Relaxed point defects in W2Os (P42/mnm)

Each is one defect in a periodic cell, named by the atoms that it adds and removes. Nearby atoms may have rearranged, and its site needn't be the most stable one. Unless it was free, the lattice is the bulk crystal's, which may come from another functional.

Cu in place of one W atom (CuOs20W39), relaxed in r2SCAN:
60
Lattice="0 0 9.9247 0 -9.65 -4.9623 9.65 0 4.9623" pbc="T T T"
W 1.735 -7.932 -1.238
Os 7.129 -8.961 0.001
W 4.466 -8.39 0.001
W 3.808 -5.838 0.003
W 1.235 -5.171 0.001
Os 0.676 -2.517 0.002
W 1.737 -7.932 1.24
W 6.561 -6.557 1.243
W 3.098 -3.066 1.234
Os 2.294 -5.494 2.41
W 1.005 -0.995 2.449
W 6.085 -9.281 2.476
W 8.651 -8.648 2.515
Os 4.174 -7.362 2.48
W 9.326 -6.084 2.456
Os 4.835 -4.829 2.489
Os 7.366 -4.149 2.467
W 0.394 -3.577 2.518
Os 5.487 -2.283 2.498
W 3.564 -0.365 2.484
W 1.732 -7.857 3.717
W 6.576 -6.552 3.729
W 3.057 -3.137 3.727
W 7.922 -1.736 3.723
Os 0.006 -9.634 4.964
Os 7.109 -8.983 4.963
W 4.467 -8.371 4.964
Os 8.99 -7.111 4.964
W 3.806 -5.815 4.962
Cu 1.287 -5.208 4.964
W 8.399 -4.449 4.963
W 5.825 -3.832 4.966
Os 0.656 -2.556 4.964
W 5.181 -1.272 4.963
Os 2.545 -0.685 4.963
Os 0.003 -0.029 4.966
W 1.734 -7.857 6.21
W 6.575 -6.553 6.198
W 3.057 -3.135 6.201
W 7.92 -1.736 6.204
W 8.651 -8.648 7.413
Os 4.175 -7.362 7.449
Os 4.835 -4.83 7.438
W 0.395 -3.577 7.41
Os 5.487 -2.282 7.431
W 3.564 -0.365 7.444
W 6.086 -9.281 7.452
W 9.325 -6.084 7.472
Os 2.295 -5.494 7.517
Os 7.366 -4.149 7.46
W 1.005 -0.995 7.479
W 6.563 -6.556 8.684
W 3.098 -3.068 8.694
W 7.909 -1.732 8.676
Os 8.993 -7.083 9.927
W 8.4 -4.461 9.927
W 5.828 -3.833 9.924
W 5.197 -1.254 9.926
Os 2.551 -0.633 9.926
W 7.907 -1.732 11.176

Cu in place of one Os atom (CuOs19W40), relaxed in r2SCAN:
60
Lattice="0 0 9.9247 0 -9.65 -4.9623 9.65 0 4.9623" pbc="T T T"
W 1.739 -7.911 -1.238
Os 7.162 -9.024 0
W 4.485 -8.396 0
W 3.823 -5.827 0
W 1.254 -5.165 0
Os 0.626 -2.488 0
Cu 0 0 0
W 1.739 -7.911 1.238
W 6.575 -6.575 1.236
W 3.075 -3.075 1.236
W 6.084 -9.289 2.492
W 8.663 -8.663 2.482
Os 4.158 -7.364 2.48
W 9.289 -6.084 2.492
Os 2.286 -5.492 2.48
Os 4.825 -4.825 2.466
Os 7.364 -4.158 2.48
W 0.361 -3.566 2.492
Os 5.492 -2.286 2.48
W 0.987 -0.987 2.482
W 3.566 -0.361 2.492
W 1.721 -7.929 3.715
W 6.553 -6.553 3.729
W 3.097 -3.097 3.729
W 7.929 -1.721 3.715
Os 7.102 -8.973 4.962
W 4.451 -8.389 4.962
Os 8.973 -7.102 4.962
W 3.818 -5.832 4.962
W 1.261 -5.199 4.962
W 8.389 -4.451 4.962
W 5.832 -3.818 4.962
Os 0.677 -2.548 4.962
W 5.199 -1.261 4.962
Os 2.548 -0.677 4.962
Os 0 0 4.962
W 1.721 -7.929 6.21
W 6.553 -6.553 6.195
W 3.097 -3.097 6.195
W 7.929 -1.721 6.21
W 6.084 -9.289 7.432
W 8.663 -8.663 7.443
Os 4.158 -7.364 7.444
W 9.289 -6.084 7.432
Os 2.286 -5.492 7.444
Os 7.364 -4.158 7.444
W 0.361 -3.566 7.432
Os 5.492 -2.286 7.444
W 0.987 -0.987 7.443
W 3.566 -0.361 7.432
Os 4.825 -4.825 7.459
W 6.575 -6.575 8.689
W 3.075 -3.075 8.689
W 7.911 -1.739 8.686
Os 9.024 -7.162 9.925
W 8.396 -4.485 9.925
W 5.827 -3.823 9.925
W 5.165 -1.254 9.925
Os 2.488 -0.626 9.925
W 7.911 -1.739 11.163
